Relaxed surfaces of W5Ge3 (I4/mcm)

Miller indices refer to the conventional cell with roughly a = 9.9 Å, c = 5.1 Å. A slab's termination, or an adsorbate's site, needn't be the most stable one. Unless it was free, the lattice is the bulk crystal's, which may come from another functional.

A (110) slab (24 Ge and 40 W atoms), relaxed in RPBE:
64
Lattice="7.4645 0 0 -3.4678 9.5665 0 0 0 28.7754" pbc="T T F"
Ge 7.022 1.163 7.418
Ge 6.051 3.701 7.448
Ge 3.255 1.178 8.222
Ge 1.626 5.978 8.178
W 1.056 3.114 8.555
W 3.608 3.955 8.613
W 2.075 8.9 8.602
W -0.348 7.971 8.693
W 1.071 0.328 9.525
W 5.485 2.009 9.536
W -0.657 5.271 9.499
W 3.763 6.773 9.578
W 2.885 2.39 10.837
Ge 4.7 4.452 10.85
W 1.955 4.785 10.83
W 3.745 0.019 10.883
Ge 0.164 2.735 10.88
W 1.111 7.156 10.852
Ge -1.604 7.577 10.872
Ge 2.959 9.169 10.931
W 1.055 0.374 12.247
W -0.708 5.182 12.233
W 5.547 2.027 12.278
W 3.806 6.784 12.252
W 3.702 4.057 13.231
Ge 3.293 1.208 13.275
W 1.131 3.125 13.272
Ge 1.558 5.97 13.256
W -0.574 7.9 13.26
W 2.003 8.823 13.317
Ge -0.425 1.191 14.391
Ge 6.156 3.592 14.384
Ge 5.282 5.975 14.384
Ge -3.019 8.375 14.391
W 2.028 0.726 15.545
W 4.6 1.658 15.504
Ge 2.438 3.576 15.501
W 0.26 5.526 15.458
W 2.837 6.45 15.515
Ge 0.705 8.379 15.519
W 0.183 2.756 16.497
W 4.675 4.409 16.529
W -1.543 7.565 16.524
W 2.971 9.168 16.542
Ge -0.696 5.18 17.844
Ge 1.031 0.332 17.926
Ge 5.567 2.048 17.895
W 2.846 2.393 17.938
W 1.985 4.765 17.893
Ge 3.867 6.772 17.904
W 1.152 7.193 17.923
W 0.308 9.565 17.945
W 0.246 2.774 19.239
W 4.659 4.455 19.25
W -1.5 7.576 19.198
W 2.92 9.079 19.276
W 2.611 6.378 20.082
W 2.122 0.828 20.163
W 4.675 1.67 20.22
W 0.187 5.45 20.173
Ge 2.475 3.605 20.553
Ge 0.637 8.372 20.597
Ge -0.32 1.082 21.327
Ge -1.291 3.62 21.357

A (110) slab with H added as an adsorbate (24 Ge, 1 H and 40 W atoms), relaxed in RPBE with the first 52 atoms held:
65
Lattice="7.4645 0 0 -3.4678 9.5665 0 0 0 28.7754" pbc="T T F"
Ge 7.022 1.163 6.168
Ge 6.051 3.701 6.198
Ge 1.626 5.978 6.928
Ge 3.255 1.178 6.972
W 1.056 3.114 7.305
W 3.608 3.955 7.363
W -0.348 7.971 7.443
W 2.075 8.9 7.352
W -0.657 5.271 8.249
W 1.071 0.328 8.275
W 5.485 2.009 8.286
W 3.763 6.773 8.328
W 3.745 0.019 9.633
W 2.885 2.39 9.587
Ge 0.164 2.735 9.63
Ge 4.7 4.452 9.6
W 1.955 4.785 9.58
W 1.111 7.156 9.602
Ge -1.604 7.577 9.622
Ge 2.959 9.169 9.681
W 1.055 0.374 10.997
W 5.547 2.027 11.028
W -0.708 5.182 10.983
W 3.806 6.784 11.002
Ge 3.293 1.208 12.025
W 1.131 3.125 12.022
W 3.702 4.057 11.981
Ge 1.558 5.97 12.006
W -0.574 7.9 12.01
W 2.003 8.823 12.067
Ge -0.425 1.191 13.141
Ge 6.156 3.592 13.134
Ge 5.282 5.975 13.134
Ge -3.019 8.375 13.141
W 0.26 5.526 14.208
W 2.028 0.726 14.295
W 4.6 1.658 14.254
Ge 2.438 3.576 14.251
W 2.837 6.45 14.265
Ge 0.705 8.379 14.269
W 0.183 2.756 15.247
W 4.675 4.409 15.279
W -1.543 7.565 15.274
W 2.971 9.168 15.292
Ge 5.567 2.048 16.645
W 1.985 4.765 16.643
Ge -0.696 5.18 16.594
Ge 1.031 0.332 16.676
W 2.846 2.393 16.688
Ge 3.867 6.772 16.654
W 1.152 7.193 16.673
W 0.308 9.565 16.695
W 0.235 2.8 18.008
W 4.658 4.492 18.015
W -1.495 7.552 17.961
W 2.939 9.046 18.042
W 2.083 0.823 18.917
W 2.557 6.35 18.884
W 4.707 1.674 18.965
W 0.161 5.458 18.981
Ge 2.545 3.499 19.247
Ge 0.617 8.505 19.298
Ge -0.318 1.078 20.084
Ge -1.31 3.613 20.133
H 1.412 5.909 20.334

A (110) slab with H added as an adsorbate (24 Ge, 1 H and 40 W atoms), relaxed in RPBE with the first 52 atoms held:
65
Lattice="7.4645 0 0 -3.4678 9.5665 0 0 0 28.7754" pbc="T T F"
Ge 7.022 1.163 6.168
Ge 6.051 3.701 6.198
Ge 1.626 5.978 6.928
Ge 3.255 1.178 6.972
W 1.056 3.114 7.305
W 3.608 3.955 7.363
W -0.348 7.971 7.443
W 2.075 8.9 7.352
W -0.657 5.271 8.249
W 1.071 0.328 8.275
W 5.485 2.009 8.286
W 3.763 6.773 8.328
W 3.745 0.019 9.633
W 2.885 2.39 9.587
Ge 0.164 2.735 9.63
Ge 4.7 4.452 9.6
W 1.955 4.785 9.58
W 1.111 7.156 9.602
Ge -1.604 7.577 9.622
Ge 2.959 9.169 9.681
W 1.055 0.374 10.997
W 5.547 2.027 11.028
W -0.708 5.182 10.983
W 3.806 6.784 11.002
Ge 3.293 1.208 12.025
W 1.131 3.125 12.022
W 3.702 4.057 11.981
Ge 1.558 5.97 12.006
W -0.574 7.9 12.01
W 2.003 8.823 12.067
Ge -0.425 1.191 13.141
Ge 6.156 3.592 13.134
Ge 5.282 5.975 13.134
Ge -3.019 8.375 13.141
W 0.26 5.526 14.208
W 2.028 0.726 14.295
W 4.6 1.658 14.254
Ge 2.438 3.576 14.251
W 2.837 6.45 14.265
Ge 0.705 8.379 14.269
W 0.183 2.756 15.247
W 4.675 4.409 15.279
W -1.543 7.565 15.274
W 2.971 9.168 15.292
Ge 5.567 2.048 16.645
W 1.985 4.765 16.643
Ge -0.696 5.18 16.594
Ge 1.031 0.332 16.676
W 2.846 2.393 16.688
Ge 3.867 6.772 16.654
W 1.152 7.193 16.673
W 0.308 9.565 16.695
W 0.257 2.799 17.97
W 4.683 4.461 18.031
W -1.497 7.551 17.961
W 2.932 9.083 18.053
W 2.132 0.837 18.905
W 0.286 5.472 18.893
W 4.681 1.679 18.968
W 2.746 6.423 18.958
Ge 2.492 3.623 19.298
Ge 0.657 8.361 19.332
Ge -0.306 1.132 20.068
Ge -1.244 3.649 20.101
H 3.167 6.611 20.657

A (110) slab with N added as an adsorbate (24 Ge, 1 N and 40 W atoms), relaxed in RPBE with the first 52 atoms held:
65
Lattice="7.4645 0 0 -3.4678 9.5665 0 0 0 28.7754" pbc="T T F"
Ge 7.022 1.163 6.168
Ge 6.051 3.701 6.198
Ge 1.626 5.978 6.928
Ge 3.255 1.178 6.972
W 1.056 3.114 7.305
W 3.608 3.955 7.363
W -0.348 7.971 7.443
W 2.075 8.9 7.352
W -0.657 5.271 8.249
W 1.071 0.328 8.275
W 5.485 2.009 8.286
W 3.763 6.773 8.328
W 3.745 0.019 9.633
W 2.885 2.39 9.587
Ge 0.164 2.735 9.63
Ge 4.7 4.452 9.6
W 1.955 4.785 9.58
W 1.111 7.156 9.602
Ge -1.604 7.577 9.622
Ge 2.959 9.169 9.681
W 1.055 0.374 10.997
W 5.547 2.027 11.028
W -0.708 5.182 10.983
W 3.806 6.784 11.002
Ge 3.293 1.208 12.025
W 1.131 3.125 12.022
W 3.702 4.057 11.981
Ge 1.558 5.97 12.006
W -0.574 7.9 12.01
W 2.003 8.823 12.067
Ge -0.425 1.191 13.141
Ge 6.156 3.592 13.134
Ge 5.282 5.975 13.134
Ge -3.019 8.375 13.141
W 0.26 5.526 14.208
W 2.028 0.726 14.295
W 4.6 1.658 14.254
Ge 2.438 3.576 14.251
W 2.837 6.45 14.265
Ge 0.705 8.379 14.269
W 0.183 2.756 15.247
W 4.675 4.409 15.279
W -1.543 7.565 15.274
W 2.971 9.168 15.292
Ge 5.567 2.048 16.645
W 1.985 4.765 16.643
Ge -0.696 5.18 16.594
Ge 1.031 0.332 16.676
W 2.846 2.393 16.688
Ge 3.867 6.772 16.654
W 1.152 7.193 16.673
W 0.308 9.565 16.695
W 0.226 2.82 17.997
W 4.688 4.4 18.028
W -1.724 7.63 18.182
W 2.921 9.242 18.187
W 2.113 0.946 18.923
W 0.265 5.488 18.889
W 2.866 6.416 18.898
W 4.669 1.719 18.987
Ge 2.439 3.682 19.302
N 4.055 7.894 19.345
Ge 0.585 8.369 19.26
Ge -1.256 3.717 20.149
Ge -0.299 1.301 20.231

A (110) slab with N added as an adsorbate (24 Ge, 1 N and 40 W atoms), relaxed in RPBE with the first 52 atoms held:
65
Lattice="7.4645 0 0 -3.4678 9.5665 0 0 0 28.7754" pbc="T T F"
Ge 7.022 1.163 6.168
Ge 6.051 3.701 6.198
Ge 1.626 5.978 6.928
Ge 3.255 1.178 6.972
W 1.056 3.114 7.305
W 3.608 3.955 7.363
W -0.348 7.971 7.443
W 2.075 8.9 7.352
W -0.657 5.271 8.249
W 1.071 0.328 8.275
W 5.485 2.009 8.286
W 3.763 6.773 8.328
W 3.745 0.019 9.633
W 2.885 2.39 9.587
Ge 0.164 2.735 9.63
Ge 4.7 4.452 9.6
W 1.955 4.785 9.58
W 1.111 7.156 9.602
Ge -1.604 7.577 9.622
Ge 2.959 9.169 9.681
W 1.055 0.374 10.997
W 5.547 2.027 11.028
W -0.708 5.182 10.983
W 3.806 6.784 11.002
Ge 3.293 1.208 12.025
W 1.131 3.125 12.022
W 3.702 4.057 11.981
Ge 1.558 5.97 12.006
W -0.574 7.9 12.01
W 2.003 8.823 12.067
Ge -0.425 1.191 13.141
Ge 6.156 3.592 13.134
Ge 5.282 5.975 13.134
Ge -3.019 8.375 13.141
W 0.26 5.526 14.208
W 2.028 0.726 14.295
W 4.6 1.658 14.254
Ge 2.438 3.576 14.251
W 2.837 6.45 14.265
Ge 0.705 8.379 14.269
W 0.183 2.756 15.247
W 4.675 4.409 15.279
W -1.543 7.565 15.274
W 2.971 9.168 15.292
Ge 5.567 2.048 16.645
W 1.985 4.765 16.643
Ge -0.696 5.18 16.594
Ge 1.031 0.332 16.676
W 2.846 2.393 16.688
Ge 3.867 6.772 16.654
W 1.152 7.193 16.673
W 0.308 9.565 16.695
W 0.233 2.711 18.035
W 4.698 4.437 18.032
W -1.578 7.638 18.032
W 2.922 9.105 18.045
W 2.707 6.425 18.833
W 0.172 5.408 18.918
W 2.002 0.741 19.017
W 4.741 1.692 19.083
Ge 2.354 3.819 19.193
Ge 0.673 8.065 19.274
Ge -0.362 1.071 20.187
Ge -1.283 3.644 20.172
N 3.377 1.133 20.264
